Relaxed structures: Fm-3m Au(111) on C2/c Bi2Ti4O11(20-1)

17 cells of Au(111) on 2 of Bi2Ti4O11(20-1), with [2-31] along [010]; the film is strained by +4.1% and −4.5% in the plane and +0.3% along its normal. The learned potential PET-MAD placed the film on the substrate, for up to three pairs of terminations. DFT then relaxed up to 6 Å on each side of the interface, with the rest of the substrate held and the rest of the film rigid, and the same atoms of each slab alone.

The interface (Au85Bi24O132Ti48), relaxed in r2SCAN+rVV10:
289
Lattice="-7.6026 0 0 1.9007 -16.2713 0 0 0 46.08" pbc="T T F"
O -4.674 -11.114 6.932
O -0.872 -11.114 6.932
Ti -2.799 -10.905 7.421
Ti 1.002 -10.905 7.421
O -4.802 -1.416 7.428
O -1.001 -1.416 7.428
Bi -6.389 -2.99 7.479
Bi -2.588 -2.99 7.479
O -2.776 -9.227 7.978
O 1.025 -9.227 7.978
O -4.749 -4.343 7.979
O -0.947 -4.343 7.979
O -4.7 -7.401 8.848
O -0.899 -7.401 8.848
Ti -4.755 -0.219 8.798
Ti -0.954 -0.219 8.798
O -2.87 -14.63 8.957
O 0.931 -14.63 8.957
O -2.786 -11.816 8.993
O 1.015 -11.816 8.993
O -6.669 -0.359 9.027
O -2.868 -0.359 9.027
Ti -2.94 -7.718 9.075
Ti 0.862 -7.718 9.075
O -6.62 -3.099 9.578
O -2.819 -3.099 9.578
Ti -2.86 -13.283 10.125
Ti 0.942 -13.283 10.125
Bi -4.654 -4.554 10.073
Bi -0.853 -4.554 10.073
O -6.608 -6.01 10.157
O -2.807 -6.01 10.157
O -4.763 -1.265 10.402
O -0.961 -1.265 10.402
O -4.755 -13.277 10.619
O -0.954 -13.277 10.619
Bi -4.953 -10.22 10.747
Bi -1.152 -10.22 10.747
O -2.858 -8.585 10.718
O 0.944 -8.585 10.718
Ti -6.658 -1.33 10.796
Ti -2.857 -1.33 10.796
O -2.9 -11.374 11.515
O 0.901 -11.374 11.515
O -4.762 -16.103 11.791
O -0.961 -16.103 11.791
O -2.846 -14.166 12.014
O 0.955 -14.166 12.014
Ti -6.62 -6.87 11.988
Ti -2.818 -6.87 11.988
O -4.742 -7.12 12.181
O -0.941 -7.12 12.181
O -6.73 -2.5 12.207
O -2.929 -2.5 12.207
Ti -4.72 -14.313 12.324
Ti -0.918 -14.313 12.324
O -6.648 -5.191 12.674
O -2.847 -5.191 12.674
O -4.781 -9.876 12.875
O -0.98 -9.876 12.875
O -4.704 -12.727 13.543
O -0.902 -12.727 13.543
Bi -3.107 -11.139 13.608
Bi 0.695 -11.139 13.608
O -6.644 -8.016 13.647
O -2.843 -8.016 13.647
Ti -6.652 -3.628 13.626
Ti -2.851 -3.628 13.626
O -4.76 -3.639 14.039
O -0.958 -3.639 14.039
O -4.8 -15.198 14.143
O -0.998 -15.198 14.143
Ti -4.752 -8.026 14.06
Ti -0.951 -8.026 14.06
Bi -4.496 -0.515 14.078
Bi -0.695 -0.515 14.078
O -6.623 -1.778 14.811
O -2.822 -1.778 14.811
O -4.749 -6.511 15.054
O -0.948 -6.511 15.054
Ti -4.782 -13.578 15.339
Ti -0.98 -13.578 15.339
O -4.663 -9.167 15.516
O -0.862 -9.167 15.516
O -6.665 -4.561 15.475
O -2.864 -4.561 15.475
O -2.864 -13.772 15.558
O 0.937 -13.772 15.558
Ti -4.782 -4.755 15.694
Ti -0.98 -4.755 15.694
O -4.749 -11.822 15.979
O -0.948 -11.822 15.979
O -4.722 -0.284 16.222
O -0.921 -0.284 16.222
O -4.8 -3.135 16.889
O -0.998 -3.135 16.889
O -4.76 -14.694 16.994
O -0.958 -14.694 16.994
Ti -4.752 -10.307 16.973
Ti -0.951 -10.307 16.973
Bi -6.397 -1.547 16.955
Bi -2.595 -1.547 16.955
Ti -2.851 -14.705 17.407
Ti 0.951 -14.705 17.407
O -2.843 -10.318 17.385
O 0.958 -10.318 17.385
Bi -3.107 -7.194 17.424
Bi 0.695 -7.194 17.424
O -4.704 -5.606 17.49
O -0.902 -5.606 17.49
O -4.781 -8.457 18.157
O -0.98 -8.457 18.157
O -2.854 -13.19 18.401
O 0.948 -13.19 18.401
Ti -4.722 -3.985 18.686
Ti -0.92 -3.985 18.686
O -4.739 -11.24 18.821
O -0.937 -11.24 18.821
O -2.939 -15.845 18.863
O 0.862 -15.845 18.863
O -6.639 -4.179 18.905
O -2.838 -4.179 18.905
Ti -2.821 -11.434 19.04
Ti 0.98 -11.434 19.04
O -4.754 -2.23 19.325
O -0.953 -2.23 19.325
O -6.682 -6.963 19.569
O -2.881 -6.963 19.569
O -2.803 -9.814 20.236
O 0.998 -9.814 20.236
Bi -5.007 -8.226 20.302
Bi -1.206 -8.226 20.302
O -4.744 -5.102 20.341
O -0.942 -5.102 20.341
Ti -4.751 -0.715 20.319
Ti -0.95 -0.715 20.319
O -6.66 -0.725 20.732
O -2.859 -0.725 20.732
Bi -4.496 -13.873 20.771
Bi -0.695 -13.873 20.771
O -2.899 -12.285 20.837
O 0.902 -12.285 20.837
Ti -6.653 -5.112 20.753
Ti -2.851 -5.112 20.753
O -2.822 -15.136 21.504
O 0.98 -15.136 21.504
O -2.862 -3.556 21.722
O -6.671 -3.588 21.767
Ti -2.855 -10.679 22.064
Ti 0.937 -10.687 22.073
O -6.606 -6.356 22.087
O -2.73 -6.256 22.151
O -4.771 -1.631 22.231
O -0.957 -1.587 22.173
O -0.947 -10.914 22.382
O -4.736 -10.831 22.409
Ti -6.665 -1.874 22.4
Ti -2.827 -1.882 22.397
O -2.737 -8.894 22.53
O 0.898 -8.978 22.724
O -0.923 -13.672 22.87
O -4.698 -13.649 22.873
Bi -2.673 -14.804 23.63
Bi 1.134 -14.749 23.621
Ti -6.608 -7.355 23.611
Ti -2.84 -7.404 23.591
O 0.976 -11.861 23.726
O -6.715 -0.178 23.726
O -2.945 -0.201 23.713
O -2.839 -11.75 23.797
O -4.722 -7.591 23.958
O -0.916 -7.385 24.06
Ti -4.735 -11.769 24.246
Ti -0.919 -11.771 24.231
Bi -0.974 -4.432 24.168
O -6.831 -2.714 24.242
O -2.564 -2.709 24.218
Bi -4.803 -3.905 24.535
O -6.505 -5.587 24.612
O -2.91 -5.672 24.777
O -2.817 -8.584 25.198
Ti -6.796 -1.078 25.342
Ti -2.901 -1.113 25.314
O -4.762 -13.259 25.413
O -0.95 -13.266 25.379
O -4.836 -10.45 25.443
O -0.806 -10.434 25.397
O -6.614 -8.178 25.533
O -4.687 -1.744 25.495
Ti -4.685 -8.599 25.594
Ti -0.947 -8.568 25.589
O -0.94 -1.159 25.704
O -0.818 -4.616 26.271
O -1.191 -15.857 26.405
O -4.472 -15.838 26.432
O -4.902 -4.523 26.554
Bi -6.637 -5.886 26.788
Ti -0.96 -14.182 26.926
Bi -2.824 -5.836 26.94
Ti -4.702 -14.172 26.966
O -4.42 -7.475 26.994
O -1.228 -7.507 27.003
O 0.946 -14.103 27.313
O -2.81 -13.801 27.408
Au -3.105 -10.796 29.543
Au -5.891 -9.893 29.529
Au -1.063 -8.927 29.536
Au 0.163 -4.138 29.539
Au -2.627 -3.191 29.542
Au -5.4 -2.254 29.499
Au -0.565 -1.358 29.469
Au -3.35 -0.403 29.515
Au -4.255 -15.732 29.608
Au 0.601 -14.784 29.556
Au -2.271 -13.738 29.614
Au -5.115 -12.7 29.619
Au -0.33 -11.734 29.553
Au -3.875 -7.989 29.586
Au -6.658 -7.033 29.677
Au -1.847 -6.04 29.745
Au -4.681 -5.063 29.66
Au -0.609 -13.458 31.899
Au -1.713 -0.036 31.927
Au -2.608 -15.373 31.959
Au -5.402 -14.401 31.954
Au -3.404 -12.491 31.965
Au -6.229 -11.532 31.987
Au -1.416 -10.575 31.966
Au -4.211 -9.626 31.965
Au 0.612 -8.676 31.976
Au -2.18 -7.727 31.979
Au -4.958 -6.749 31.99
Au -0.165 -5.765 32.015
Au -2.99 -4.781 32.009
Au -5.785 -3.827 31.987
Au -0.965 -2.891 31.962
Au -3.748 -1.935 31.96
Au -6.542 -1.011 31.975
Au 1.83 -16.024 34.326
Au -0.965 -15.067 34.326
Au -3.76 -14.11 34.326
Au 1.047 -13.153 34.326
Au -1.748 -12.195 34.326
Au -4.543 -11.238 34.326
Au 0.265 -10.281 34.326
Au -2.531 -9.324 34.326
Au -5.326 -8.367 34.326
Au -0.518 -7.41 34.326
Au -3.313 -6.453 34.326
Au -6.108 -5.495 34.326
Au -1.301 -4.538 34.326
Au -4.096 -3.581 34.326
Au -6.891 -2.624 34.326
Au -2.083 -1.667 34.326
Au -4.879 -0.71 34.326
Au -4.155 -15.713 36.703
Au 0.652 -14.756 36.703
Au -2.143 -13.799 36.703
Au -4.938 -12.841 36.703
Au -0.13 -11.884 36.703
Au -2.925 -10.927 36.703
Au -5.72 -9.97 36.703
Au -0.913 -9.013 36.703
Au -3.708 -8.056 36.703
Au -6.503 -7.099 36.703
Au -1.695 -6.141 36.703
Au -4.49 -5.184 36.703
Au 0.317 -4.227 36.703
Au -2.478 -3.27 36.703
Au -5.273 -2.313 36.703
Au -0.466 -1.356 36.703
Au -3.261 -0.399 36.703
Au -2.534 -15.414 39.139
Au -5.329 -14.457 39.139
Au -0.521 -13.5 39.139
Au -3.316 -12.543 39.139
Au -6.111 -11.585 39.139
Au -1.304 -10.628 39.139
Au -4.099 -9.671 39.139
Au 0.709 -8.714 39.139
Au -2.086 -7.757 39.139
Au -4.882 -6.8 39.139
Au -0.074 -5.843 39.139
Au -2.869 -4.886 39.139
Au -5.664 -3.928 39.139
Au -0.857 -2.971 39.139
Au -3.652 -2.014 39.139
Au -6.447 -1.057 39.139
Au -1.639 -0.1 39.139

The strained slab of Fm-3m Au(111) alone (Au85), relaxed in r2SCAN+rVV10:
85
Lattice="-7.6026 0 0 1.9007 -16.2713 0 0 0 23.04" pbc="T T F"
Au -4.307 -15.637 6.768
Au 0.5 -14.681 6.769
Au -2.295 -13.723 6.769
Au -5.09 -12.767 6.769
Au -0.283 -11.809 6.77
Au -3.079 -10.851 6.77
Au -5.875 -9.893 6.77
Au -1.066 -8.937 6.771
Au -3.861 -7.979 6.77
Au -6.657 -7.022 6.769
Au -1.849 -6.065 6.769
Au -4.644 -5.108 6.769
Au 0.164 -4.151 6.769
Au -2.631 -3.193 6.768
Au -5.426 -2.237 6.767
Au -0.618 -1.28 6.767
Au -3.414 -0.322 6.768
Au -2.639 -15.363 9.165
Au -5.435 -14.406 9.165
Au -0.627 -13.449 9.165
Au -3.423 -12.491 9.166
Au -6.217 -11.535 9.165
Au -1.41 -10.577 9.166
Au -4.206 -9.619 9.166
Au 0.602 -8.662 9.166
Au -2.194 -7.704 9.166
Au -4.989 -6.747 9.165
Au -0.181 -5.79 9.165
Au -2.976 -4.832 9.165
Au -5.771 -3.876 9.165
Au -0.963 -2.918 9.165
Au -3.759 -1.962 9.165
Au -6.553 -1.005 9.165
Au -1.745 -0.05 9.165
Au 1.812 -16.035 11.522
Au -0.983 -15.078 11.522
Au -3.778 -14.121 11.522
Au 1.03 -13.164 11.522
Au -1.765 -12.207 11.522
Au -4.56 -11.25 11.522
Au 0.247 -10.293 11.522
Au -2.548 -9.335 11.522
Au -5.343 -8.378 11.522
Au -0.535 -7.421 11.522
Au -3.33 -6.464 11.522
Au -6.126 -5.507 11.522
Au -1.318 -4.55 11.522
Au -4.113 -3.592 11.522
Au -6.908 -2.635 11.522
Au -2.101 -1.678 11.522
Au -4.896 -0.721 11.522
Au -4.172 -15.724 13.898
Au 0.635 -14.767 13.898
Au -2.16 -13.81 13.898
Au -4.955 -12.853 13.898
Au -0.148 -11.896 13.898
Au -2.943 -10.938 13.898
Au -5.738 -9.981 13.898
Au -0.93 -9.024 13.898
Au -3.725 -8.067 13.898
Au -6.52 -7.11 13.898
Au -1.713 -6.153 13.898
Au -4.508 -5.196 13.898
Au 0.3 -4.239 13.898
Au -2.495 -3.281 13.898
Au -5.291 -2.324 13.898
Au -0.483 -1.367 13.898
Au -3.278 -0.41 13.898
Au -2.551 -15.425 16.335
Au -5.346 -14.468 16.335
Au -0.539 -13.511 16.335
Au -3.334 -12.554 16.335
Au -6.129 -11.597 16.335
Au -1.321 -10.64 16.335
Au -4.116 -9.682 16.335
Au 0.691 -8.725 16.335
Au -2.104 -7.768 16.335
Au -4.899 -6.811 16.335
Au -0.091 -5.854 16.335
Au -2.886 -4.897 16.335
Au -5.681 -3.94 16.335
Au -0.874 -2.982 16.335
Au -3.669 -2.025 16.335
Au -6.464 -1.068 16.335
Au -1.657 -0.111 16.335
